Relaxed structures from a DFT study of Cu on Mo's site at the ⟨100⟩ edge dislocation in Mo (Im-3m)

They can include metastable forms and reference structures, such as a clean host or a free molecule. Learned potentials proposed many of the starting structures, and made any amorphous part.

The defect in the dipole's cell (CuMo587), relaxed in PBEsol with the first 374 atoms held:
588
Lattice="33.1361 0 0 0.0801 30.9729 2.2131 0 0 8.8525" pbc="T T T"
Mo 2.434 0.115 2.214
Mo 5.752 0.269 2.214
Mo 12.323 0.321 2.215
Mo 9.05 0.395 2.215
Mo 17.471 2.063 2.214
Mo 0.67 2.172 2.214
Mo 3.99 2.324 2.214
Mo 14.122 2.3 2.215
Mo 7.349 2.524 2.214
Mo 10.694 2.629 2.215
Mo 19.206 4.133 2.215
Mo 28.83 4.128 2.214
Mo 15.973 4.303 2.215
Mo 32.056 4.253 2.214
Mo 2.166 4.386 2.214
Mo 5.458 4.538 2.214
Mo 12.685 4.525 2.216
Mo 8.857 4.796 2.215
Mo 24.039 6.228 2.215
Mo 20.884 6.273 2.215
Mo 27.196 6.273 2.215
Mo 17.724 6.394 2.215
Mo 30.359 6.372 2.214
Mo 0.39 6.494 2.215
Mo 3.573 6.622 2.215
Mo 11.289 6.626 2.218
Mo 14.548 6.554 2.215
Mo 6.757 6.777 2.215
Mo 19.416 8.543 2.215
Mo 22.511 8.459 2.215
Mo 25.614 8.457 2.215
Mo 28.721 8.528 2.214
Mo 31.82 8.642 2.214
Mo 16.344 8.687 2.215
Mo 1.76 8.773 2.214
Mo 13.34 8.846 2.216
Mo 4.787 8.926 2.214
Mo 7.712 9.121 2.216
Mo 10.466 9.086 2.216
Mo 21.018 10.728 2.215
Mo 24.078 10.677 2.214
Mo 27.144 10.715 2.214
Mo 30.202 10.817 2.214
Mo 17.98 10.856 2.215
Mo 0.104 10.951 2.214
Mo 14.979 11.032 2.215
Mo 3.113 11.105 2.214
Mo 12.019 11.245 2.215
Mo 6.087 11.284 2.215
Mo 9.059 11.44 2.216
Mo 22.566 12.93 2.214
Mo 25.606 12.921 2.214
Mo 19.54 13.039 2.215
Mo 28.644 13.005 2.214
Mo 31.664 13.139 2.214
Mo 16.539 13.212 2.215
Mo 1.531 13.295 2.214
Mo 13.554 13.409 2.215
Mo 4.524 13.46 2.214
Mo 7.526 13.598 2.215
Mo 10.556 13.59 2.215
Mo 18.055 15.391 2.215
Mo 33.128 15.487 2.214
Mo 2.993 15.645 2.214
Mo 15.066 15.583 2.214
Mo 6.005 15.781 2.215
Mo 9.036 15.83 2.215
Mo 12.066 15.757 2.214
Mo 1.456 17.835 2.215
Mo 13.58 17.935 2.214
Mo 4.477 17.969 2.215
Mo 10.555 18.044 2.214
Mo 7.514 18.054 2.215
Mo 2.918 20.157 2.215
Mo 12.102 20.246 2.214
Mo 5.977 20.26 2.215
Mo 9.043 20.297 2.214
Mo 4.4 22.446 2.214
Mo 7.506 22.517 2.214
Mo 10.61 22.515 2.213
Mo 2.761 24.602 2.214
Mo 5.925 24.702 2.214
Mo 9.081 24.747 2.214
Mo 12.236 24.702 2.214
Mo 4.29 26.847 2.214
Mo 7.504 26.938 2.214
Mo 10.705 26.945 2.214
Mo 2.599 28.945 2.214
Mo 5.874 29.08 2.214
Mo 12.366 29.101 2.214
Mo 9.124 29.161 2.214
Mo 0.778 0.038 4.427
Mo 4.091 0.192 4.427
Mo 13.983 0.196 4.428
Mo 7.407 0.346 4.428
Mo 10.68 0.395 4.428
Mo 32.161 2.1 4.427
Mo 2.322 2.247 4.427
Mo 15.801 2.174 4.428
Mo 5.661 2.414 4.427
Mo 12.339 2.514 4.428
Mo 9 2.595 4.428
Mo 20.811 4.069 4.428
Mo 27.222 4.077 4.428
Mo 17.583 4.215 4.428
Mo 30.44 4.188 4.428
Mo 0.538 4.319 4.428
Mo 14.342 4.405 4.428
Mo 3.791 4.456 4.427
Mo 7.144 4.661 4.428
Mo 10.455 4.899 4.429
Mo 22.459 6.238 4.428
Mo 25.615 6.241 4.428
Mo 19.301 6.326 4.428
Mo 28.774 6.317 4.427
Mo 31.938 6.432 4.428
Mo 16.128 6.475 4.428
Mo 1.97 6.557 4.427
Mo 12.932 6.615 4.43
Mo 5.148 6.69 4.428
Mo 8.415 6.878 4.427
Mo 24.06 8.447 4.428
Mo 20.96 8.493 4.428
Mo 27.167 8.486 4.428
Mo 17.872 8.609 4.428
Mo 30.271 8.582 4.427
Mo 0.225 8.705 4.427
Mo 3.281 8.844 4.428
Mo 14.824 8.769 4.429
Mo 11.86 8.926 4.429
Mo 6.259 9.002 4.428
Mo 9.098 9.301 4.43
Mo 22.546 10.692 4.428
Mo 25.611 10.685 4.427
Mo 19.496 10.786 4.428
Mo 28.675 10.76 4.427
Mo 16.474 10.94 4.428
Mo 31.725 10.88 4.427
Mo 1.613 11.026 4.427
Mo 13.495 11.123 4.428
Mo 4.602 11.191 4.428
Mo 7.555 11.398 4.428
Mo 10.557 11.389 4.429
Mo 24.086 12.912 4.427
Mo 21.05 12.973 4.428
Mo 27.127 12.953 4.427
Mo 18.036 13.118 4.428
Mo 30.156 13.068 4.427
Mo 0.031 13.216 4.427
Mo 15.046 13.31 4.428
Mo 3.028 13.378 4.427
Mo 6.022 13.54 4.428
Mo 12.062 13.508 4.428
Mo 9.043 13.622 4.428
Mo 31.628 15.407 4.428
Mo 16.56 15.487 4.427
Mo 1.492 15.567 4.427
Mo 4.498 15.715 4.428
Mo 13.567 15.676 4.427
Mo 7.518 15.821 4.428
Mo 10.553 15.811 4.428
Mo 33.089 17.759 4.428
Mo 2.965 17.906 4.428
Mo 15.084 17.856 4.427
Mo 5.994 18.022 4.428
Mo 12.071 18.002 4.427
Mo 9.035 18.062 4.428
Mo 1.396 20.094 4.428
Mo 4.446 20.214 4.428
Mo 13.624 20.189 4.427
Mo 7.51 20.289 4.427
Mo 10.575 20.283 4.427
Mo 2.85 22.392 4.428
Mo 5.954 22.488 4.427
Mo 9.06 22.527 4.427
Mo 12.161 22.481 4.427
Mo 4.346 24.657 4.427
Mo 7.506 24.734 4.427
Mo 10.661 24.736 4.427
Mo 2.68 26.786 4.427
Mo 5.898 26.898 4.427
Mo 12.31 26.905 4.427
Mo 9.107 26.956 4.427
Mo 4.24 29.016 4.427
Mo 14.005 29.014 4.428
Mo 7.503 29.132 4.427
Mo 10.745 29.151 4.428
Mo 2.434 0.115 6.641
Mo 5.753 0.269 6.64
Mo 12.323 0.321 6.641
Mo 9.05 0.395 6.641
Mo 17.471 2.063 6.641
Mo 0.67 2.172 6.641
Mo 3.99 2.324 6.64
Mo 14.122 2.3 6.641
Mo 7.349 2.524 6.641
Mo 10.694 2.629 6.641
Mo 19.206 4.133 6.641
Mo 28.83 4.128 6.641
Mo 15.973 4.303 6.641
Mo 32.056 4.253 6.641
Mo 2.166 4.386 6.641
Mo 5.458 4.538 6.64
Mo 12.685 4.525 6.642
Mo 8.857 4.797 6.641
Mo 24.039 6.228 6.641
Mo 20.884 6.273 6.641
Mo 27.196 6.273 6.641
Mo 17.724 6.394 6.641
Mo 30.359 6.372 6.64
Mo 0.39 6.494 6.641
Mo 3.573 6.622 6.641
Mo 11.289 6.626 6.643
Mo 14.548 6.554 6.642
Mo 6.757 6.777 6.641
Mo 19.416 8.543 6.641
Mo 22.511 8.459 6.641
Mo 25.614 8.457 6.641
Mo 28.721 8.528 6.641
Mo 31.82 8.642 6.64
Mo 16.344 8.687 6.642
Mo 1.76 8.773 6.64
Mo 13.34 8.846 6.643
Mo 4.787 8.926 6.641
Mo 7.712 9.121 6.642
Mo 10.466 9.086 6.643
Mo 21.018 10.728 6.641
Mo 24.078 10.677 6.641
Mo 27.144 10.715 6.64
Mo 30.202 10.817 6.64
Mo 17.98 10.856 6.641
Mo 0.104 10.951 6.64
Mo 14.979 11.032 6.641
Mo 3.113 11.105 6.64
Mo 12.019 11.245 6.641
Mo 6.087 11.284 6.641
Mo 9.059 11.44 6.642
Mo 22.566 12.93 6.641
Mo 25.606 12.921 6.64
Mo 19.54 13.039 6.641
Mo 28.644 13.005 6.64
Mo 31.664 13.139 6.64
Mo 16.539 13.212 6.641
Mo 1.531 13.295 6.64
Mo 13.554 13.409 6.641
Mo 4.524 13.46 6.64
Mo 7.526 13.598 6.641
Mo 10.556 13.59 6.641
Mo 18.055 15.391 6.641
Mo 33.128 15.487 6.64
Mo 2.993 15.645 6.641
Mo 15.066 15.583 6.64
Mo 6.005 15.781 6.641
Mo 9.036 15.83 6.641
Mo 12.066 15.757 6.641
Mo 1.456 17.835 6.641
Mo 13.58 17.935 6.64
Mo 4.477 17.969 6.641
Mo 10.555 18.044 6.64
Mo 7.514 18.054 6.641
Mo 2.918 20.157 6.641
Mo 12.102 20.246 6.64
Mo 5.977 20.26 6.641
Mo 9.043 20.297 6.64
Mo 4.4 22.446 6.641
Mo 7.506 22.517 6.64
Mo 10.61 22.515 6.64
Mo 2.761 24.602 6.641
Mo 5.925 24.702 6.64
Mo 9.081 24.747 6.64
Mo 12.236 24.702 6.64
Mo 4.29 26.847 6.64
Mo 7.504 26.938 6.64
Mo 10.705 26.945 6.64
Mo 2.599 28.945 6.64
Mo 5.874 29.08 6.64
Mo 12.366 29.101 6.641
Mo 9.124 29.161 6.64
Mo 0.778 0.038 8.854
Mo 4.091 0.192 8.854
Mo 13.983 0.196 8.854
Mo 7.407 0.346 8.854
Mo 10.68 0.395 8.855
Mo 32.161 2.1 8.854
Mo 2.322 2.247 8.854
Mo 15.801 2.174 8.855
Mo 5.661 2.414 8.854
Mo 12.339 2.514 8.855
Mo 9 2.595 8.855
Mo 20.811 4.069 8.854
Mo 27.222 4.077 8.854
Mo 17.583 4.215 8.854
Mo 30.44 4.188 8.854
Mo 0.538 4.319 8.854
Mo 14.341 4.405 8.855
Mo 3.791 4.456 8.854
Mo 7.144 4.661 8.855
Mo 10.456 4.897 8.856
Mo 22.459 6.238 8.855
Mo 25.615 6.241 8.855
Mo 19.301 6.326 8.855
Mo 28.774 6.317 8.854
Mo 31.938 6.432 8.855
Mo 16.128 6.475 8.855
Mo 1.97 6.557 8.854
Mo 12.932 6.615 8.857
Mo 5.148 6.69 8.855
Mo 8.415 6.878 8.854
Mo 24.06 8.447 8.855
Mo 20.96 8.493 8.855
Mo 27.167 8.486 8.854
Mo 17.872 8.609 8.855
Mo 30.271 8.582 8.854
Mo 0.225 8.705 8.854
Mo 3.281 8.844 8.854
Mo 14.824 8.769 8.856
Mo 11.86 8.926 8.856
Mo 6.259 9.002 8.855
Mo 9.098 9.301 8.856
Mo 22.546 10.692 8.854
Mo 25.611 10.685 8.854
Mo 19.496 10.786 8.855
Mo 28.675 10.76 8.854
Mo 16.474 10.94 8.855
Mo 31.725 10.88 8.854
Mo 1.613 11.026 8.854
Mo 13.495 11.123 8.855
Mo 4.602 11.192 8.854
Mo 7.555 11.398 8.854
Mo 10.557 11.389 8.855
Mo 24.086 12.912 8.854
Mo 21.05 12.973 8.854
Mo 27.127 12.953 8.854
Mo 18.036 13.118 8.855
Mo 30.156 13.068 8.854
Mo 0.031 13.216 8.854
Mo 15.046 13.31 8.855
Mo 3.028 13.378 8.854
Mo 6.022 13.54 8.855
Mo 12.062 13.508 8.855
Mo 9.043 13.622 8.855
Mo 31.628 15.407 8.854
Mo 16.56 15.487 8.854
Mo 1.492 15.567 8.854
Mo 4.498 15.715 8.855
Mo 13.567 15.676 8.854
Mo 7.518 15.821 8.855
Mo 10.553 15.811 8.854
Mo 33.089 17.759 8.855
Mo 2.965 17.906 8.854
Mo 15.084 17.856 8.854
Mo 5.994 18.022 8.855
Mo 12.071 18.002 8.854
Mo 9.035 18.062 8.854
Mo 1.396 20.094 8.855
Mo 4.446 20.214 8.854
Mo 13.624 20.189 8.854
Mo 7.51 20.289 8.854
Mo 10.575 20.283 8.854
Mo 2.85 22.392 8.854
Mo 5.954 22.488 8.854
Mo 9.06 22.527 8.854
Mo 12.161 22.481 8.854
Mo 4.346 24.657 8.854
Mo 7.506 24.734 8.854
Mo 10.661 24.736 8.853
Mo 2.68 26.786 8.854
Mo 5.898 26.898 8.854
Mo 12.31 26.905 8.854
Mo 9.107 26.956 8.854
Mo 4.24 29.016 8.854
Mo 14.005 29.014 8.854
Mo 7.503 29.132 8.854
Mo 10.745 29.151 8.854
Mo 15.677 0.06 2.215
Mo 24.002 1.82 2.215
Mo 20.755 1.888 2.214
Mo 27.247 1.886 2.215
Mo 30.518 2.025 2.214
Mo 22.419 4.033 2.215
Mo 25.621 4.036 2.215
Mo 24.085 15.147 2.212
Mo 21.058 15.219 2.213
Mo 27.114 15.195 2.212
Mo 30.127 15.329 2.214
Mo 22.57 17.391 2.208
Mo 25.594 17.38 2.211
Mo 28.598 17.511 2.212
Mo 19.568 17.559 2.213
Mo 31.591 17.678 2.215
Mo 16.581 17.762 2.214
Mo 24.072 19.553 2.202
Mo 21.104 19.709 2.211
Mo 27.044 19.679 2.218
Mo 18.142 19.936 2.213
Mo 30.011 19.866 2.214
Mo 33.017 20.024 2.216
Mo 15.141 20.119 2.214
Mo 22.671 21.84 2.199
Mo 25.442 21.826 2.229
Mo 28.341 22.049 2.217
Mo 19.792 22.109 2.214
Mo 31.359 22.202 2.215
Mo 1.3 22.334 2.215
Mo 16.781 22.287 2.213
Mo 13.708 22.433 2.214
Mo 26.304 24.2 2.17
Mo 21.835 24.255 2.2
Mo 29.539 24.347 2.213
Mo 18.587 24.413 2.214
Mo 32.724 24.481 2.216
Mo 15.405 24.581 2.214
Mo 24.083 26.147 2.165
Mo 20.493 26.426 2.223
Mo 27.635 26.407 2.212
Mo 30.94 26.584 2.214
Mo 1.058 26.721 2.214
Mo 17.175 26.666 2.215
Mo 13.924 26.841 2.214
Mo 22.409 28.401 2.23
Mo 25.728 28.412 2.206
Mo 29.106 28.634 2.214
Mo 19.022 28.675 2.215
Mo 32.439 28.799 2.214
Mo 15.661 28.906 2.215
Mo 24.072 30.587 2.217
Mo 20.791 30.685 2.218
Mo 27.354 30.685 2.212
Mo 17.442 30.911 2.215
Mo 30.675 30.852 2.215
Mo 22.38 1.836 4.428
Mo 25.621 1.837 4.428
Mo 19.113 1.969 4.425
Mo 28.878 1.953 4.427
Mo 24.017 4.021 4.428
Mo 22.569 15.166 4.427
Mo 25.602 15.155 4.427
Mo 19.554 15.296 4.428
Mo 28.623 15.257 4.427
Mo 24.081 17.357 4.427
Mo 27.101 17.43 4.427
Mo 21.061 17.46 4.426
Mo 30.095 17.594 4.428
Mo 18.075 17.661 4.427
Mo 22.575 19.573 4.426
Mo 25.568 19.57 4.427
Mo 19.629 19.837 4.427
Mo 28.524 19.776 4.427
Mo 31.51 19.949 4.428
Mo 16.647 20.033 4.427
Mo 24.023 21.691 4.425
Mo 21.267 22.005 4.425
Mo 26.859 21.964 4.427
Mo 29.833 22.13 4.428
Mo 18.301 22.196 4.426
Mo 32.892 22.271 4.428
Mo 15.251 22.366 4.427
Mo 24.667 24.125 4.428
Mo 20.204 24.321 4.425
Mo 27.912 24.278 4.427
Mo 31.127 24.419 4.428
Mo 1.175 24.544 4.427
Mo 17.007 24.499 4.427
Mo 13.825 24.65 4.427
Mo 22.522 26.159 4.427
Mo 25.929 26.306 4.428
Mo 29.298 26.504 4.428
Mo 18.829 26.559 4.427
Mo 32.572 26.654 4.428
Mo 15.549 26.757 4.427
Mo 24.09 28.357 4.427
Mo 20.756 28.502 4.427
Mo 27.431 28.537 4.428
Mo 30.78 28.718 4.428
Mo 17.334 28.794 4.427
Mo 0.953 28.873 4.427
Mo 22.439 30.609 4.427
Mo 25.709 30.611 4.427
Mo 19.129 30.791 4.427
Mo 29.017 30.768 4.428
Mo 32.335 30.932 4.427
Mo 15.676 0.059 6.641
Mo 24.003 1.819 6.641
Mo 20.754 1.889 6.64
Mo 27.247 1.888 6.641
Mo 30.516 2.023 6.641
Mo 22.419 4.035 6.641
Mo 25.62 4.036 6.641
Mo 24.085 15.147 6.641
Mo 21.058 15.22 6.641
Mo 27.115 15.195 6.642
Mo 30.127 15.329 6.64
Mo 22.57 17.392 6.645
Mo 25.594 17.38 6.643
Mo 28.598 17.511 6.643
Mo 19.568 17.559 6.641
Mo 31.591 17.678 6.641
Mo 16.581 17.762 6.64
Mo 21.104 19.709 6.642
Mo 27.044 19.679 6.636
Mo 18.143 19.936 6.64
Mo 30.011 19.866 6.642
Mo 33.017 20.024 6.641
Mo 15.141 20.119 6.64
Mo 25.442 21.826 6.623
Mo 28.342 22.049 6.638
Mo 19.792 22.11 6.637
Mo 31.359 22.202 6.64
Mo 1.3 22.334 6.64
Mo 16.781 22.287 6.64
Mo 13.708 22.432 6.64
Mo 21.839 24.257 6.649
Mo 29.538 24.347 6.642
Mo 18.587 24.412 6.639
Mo 32.724 24.481 6.639
Mo 15.405 24.58 6.64
Mo 20.493 26.425 6.63
Mo 27.636 26.407 6.643
Mo 30.94 26.584 6.641
Mo 1.058 26.721 6.64
Mo 17.174 26.667 6.639
Mo 13.924 26.841 6.641
Mo 22.41 28.401 6.624
Mo 25.728 28.413 6.649
Mo 29.106 28.634 6.641
Mo 19.021 28.675 6.638
Mo 32.438 28.799 6.641
Mo 15.661 28.907 6.64
Mo 24.072 30.586 6.638
Mo 20.791 30.686 6.636
Mo 27.354 30.685 6.643
Mo 17.442 30.911 6.64
Mo 30.674 30.852 6.64
Mo 24.073 19.553 6.65
Mo 22.671 21.839 6.653
Mo 26.305 24.199 6.685
Mo 24.085 26.149 6.689
Cu 24.067 24.45 8.849
Mo 22.38 1.835 8.852
Mo 25.621 1.837 8.853
Mo 19.113 1.969 8.856
Mo 28.878 1.953 8.855
Mo 24.017 4.021 8.854
Mo 22.569 15.168 8.854
Mo 25.603 15.157 8.853
Mo 19.555 15.298 8.854
Mo 28.623 15.258 8.853
Mo 24.081 17.366 8.853
Mo 27.098 17.441 8.853
Mo 21.065 17.471 8.853
Mo 30.093 17.595 8.854
Mo 18.075 17.661 8.853
Mo 22.598 19.637 8.852
Mo 25.552 19.616 8.853
Mo 19.633 19.835 8.853
Mo 28.519 19.781 8.853
Mo 31.509 19.948 8.854
Mo 16.649 20.033 8.853
Mo 24.087 21.918 8.852
Mo 21.275 22.003 8.852
Mo 26.879 21.958 8.853
Mo 29.848 22.121 8.854
Mo 18.301 22.195 8.852
Mo 32.897 22.27 8.854
Mo 15.25 22.366 8.853
Mo 20.188 24.314 8.852
Mo 27.979 24.269 8.854
Mo 31.141 24.414 8.854
Mo 1.178 24.544 8.853
Mo 17.008 24.5 8.853
Mo 13.825 24.65 8.853
Mo 22.229 26.292 8.852
Mo 25.941 26.266 8.853
Mo 29.309 26.51 8.854
Mo 18.833 26.562 8.853
Mo 32.573 26.654 8.854
Mo 15.552 26.759 8.854
Mo 24.066 28.383 8.854
Mo 20.719 28.542 8.852
Mo 27.425 28.53 8.854
Mo 30.781 28.724 8.854
Mo 17.334 28.797 8.854
Mo 0.954 28.873 8.854
Mo 22.439 30.606 8.853
Mo 25.706 30.611 8.854
Mo 19.123 30.798 8.853
Mo 29.014 30.77 8.854
Mo 32.335 30.932 8.854
